Relaxed structures from a DFT study of gaseous BH2(NEt2); name: (diethylamino)borane

They can include metastable forms and fragments. An ion may have rearranged or come apart. Learned potentials proposed many of the starting structures.

The neutral form of BH2(NEt2) (1 B, 4 C, 12 H and 1 N atoms, singlet), relaxed in ωB97X-D3(BJ):
18
pbc="F F F"
B 1.413 0.514 -1.321
H 2.537 0.693 -0.937
H 1.116 0.634 -2.48
C -1.245 -1.618 -0.905
C -0.948 -0.124 -0.803
N 0.433 0.158 -0.405
C 0.706 0.036 1.028
C 0.263 1.261 1.824
H -0.6 -2.087 -1.664
H -1.074 -2.135 0.053
H -2.296 -1.784 -1.192
H -1.122 0.358 -1.776
H -1.638 0.352 -0.085
H 0.211 -0.87 1.418
H 1.788 -0.117 1.152
H -0.817 1.449 1.717
H 0.8 2.158 1.479
H 0.473 1.122 2.897

The cation of BH2(NEt2) (1 B, 4 C, 12 H and 1 N atoms, charge +1, doublet), relaxed in ωB97X-D3(BJ):
18
pbc="F F F"
B 0.988 0.295 -1.622
H 1.993 0.925 -1.536
H 0.539 -0.17 -2.621
C -1.634 -1.49 -0.613
C -1.219 -0.018 -0.399
N 0.228 0.068 -0.374
C 0.919 -0.072 0.893
C 1.066 1.321 1.543
H -1.255 -1.874 -1.571
H -1.272 -2.128 0.205
H -2.732 -1.528 -0.63
H -1.595 0.601 -1.228
H -1.611 0.362 0.556
H 0.335 -0.743 1.54
H 1.914 -0.506 0.708
H 0.084 1.773 1.741
H 1.658 1.995 0.908
H 1.593 1.188 2.5
